Relaxed surfaces of AlScO3 (C2/m)

Miller indices refer to the conventional cell with roughly a = 12.5 Å, b = 3.1 Å, c = 5.8 Å, beta = 102.6°. A slab's termination, or an adsorbate's site, needn't be the most stable one. Unless it was free, the lattice is the bulk crystal's, which may come from another functional.

A (100) slab with NH3 added as an adsorbate (Al8H3NO24Sc8), relaxed in r2SCAN with the first 26 atoms held:
44
Lattice="-6.2268 0 0 -3.1134 -5.8414 0 0 0 25.2935" pbc="T T F"
O -6.227 -5.372 6.296
O -3.113 -5.372 6.296
O -6.227 -2.659 6.33
O -3.113 -2.659 6.33
Sc -7.784 -4.021 6.549
Sc -4.67 -4.021 6.549
Al -6.227 -1.087 7.137
Al -3.113 -1.087 7.137
O -4.67 -1.064 8.063
O -1.557 -1.064 8.063
O -7.784 -4.045 8.589
O -4.67 -4.045 8.589
Al -6.227 -3.994 9.479
Al -3.113 -3.994 9.479
Sc -4.67 -1.119 10.17
Sc -1.557 -1.119 10.17
O -6.227 -2.428 10.251
O -3.113 -2.428 10.251
O -6.227 -5.486 10.43
O -3.113 -5.486 10.43
O -4.67 -0.94 12.363
O -1.557 -0.94 12.363
O -7.784 -3.999 12.542
O -4.67 -3.999 12.542
Sc -6.227 -5.307 12.623
Sc -3.113 -5.307 12.623
Al -4.652 -2.432 13.318
Al -1.574 -2.432 13.318
O -6.226 -2.381 14.186
O -3.114 -2.383 14.232
O -6.227 -5.363 14.731
O -3.113 -5.361 14.732
Al -7.783 -5.339 15.651
Al -4.671 -5.338 15.65
Sc -6.225 -2.401 16.198
Sc -3.107 -2.404 16.352
O -7.763 -3.777 16.48
O -4.691 -3.78 16.485
O -4.688 -1.039 16.52
O -1.538 -1.041 16.516
N -3.205 -2.481 18.722
H -3.776 -3.291 18.931
H -3.678 -1.649 19.052
H -2.321 -2.571 19.203
